Relaxed point defects in MgSiN2 (Pna21)

Each is one defect in a periodic cell, named by the atoms that it adds and removes. Nearby atoms may have rearranged, and its site needn't be the most stable one. Unless it was free, the lattice is the bulk crystal's, which may come from another functional.

One interstitial Li atom (LiMg16N32Si16, net moment 0.8 μB), relaxed in r2SCAN with the lattice free:
65
Lattice="5.2805 -6.4602 5.0235 5.2828 -6.4592 -5.0246 5.2905 6.4665 -5.0259" pbc="T T T"
N 8.523 2.263 -7.963
Mg 10.138 -0.778 -7.582
N 7.677 0.68 -5.781
N 10.339 -3.835 -5.744
N 9.999 -1.006 -5.451
N 7.386 -2.205 -5.443
Mg 8.341 -4.104 -5.211
Mg 13.68 -4.015 -5.061
Si 8.292 -0.733 -5.054
Mg 11.037 -5.656 -5.016
Mg 5.749 -5.649 -4.975
Si 5.691 -2.404 -4.96
Si 11.018 -2.4 -5.029
Mg 5.757 0.809 -5.025
Mg 8.394 2.451 -5.01
Si 5.682 4.045 -4.941
Li 9.033 -2.414 -3.725
N 10.874 -2.586 -3.28
N 8.185 -0.606 -3.304
N 8.18 -7.054 -3.245
N 13.463 -7.03 -3.219
N 5.558 -2.59 -3.219
N 5.564 3.834 -3.216
N 8.505 -4.202 -3.009
N 5.869 -5.424 -2.882
N 11.143 -5.405 -2.907
N 5.873 1.001 -2.906
N 3.227 2.224 -2.862
N 8.515 2.221 -2.89
Mg 12.745 -8.867 -2.562
Mg 7.505 -8.887 -2.547
Mg 10.116 -7.213 -2.506
Si 7.572 -5.61 -2.491
Si 12.838 -5.595 -2.485
Si 4.915 -4.015 -2.453
Mg 4.822 -0.775 -2.521
Si 7.568 0.799 -2.481
Si 4.938 2.417 -2.452
Si 10.192 -3.984 -2.435
Mg 10.113 -0.772 -2.385
Mg 7.389 -2.404 -2.287
N 2.354 0.559 -0.758
N 10.345 -10.301 -0.701
N 7.715 -5.807 -0.748
N 5.03 -3.824 -0.712
N 10.336 -3.834 -0.7
N 7.692 0.589 -0.743
N 7.393 -8.656 -0.456
N 10.025 -7.451 -0.395
N 2.077 -2.237 -0.385
N 4.708 -0.994 -0.391
N 10.033 -0.974 -0.285
N 7.33 -2.233 -0.247
Si 8.33 -7.245 0.021
Mg 5.752 -5.664 -0.023
Mg 8.41 -4.012 0.038
Si 5.624 -2.411 0.108
Si 3.014 -0.817 0.053
Si 8.315 -0.807 0.081
N 8.182 -7.067 1.754
N 5.49 -2.598 1.832
N 5.854 -5.449 2.103
Mg 7.489 -8.881 2.504
Si 7.539 -5.667 2.541
Si 4.913 -4.041 2.588
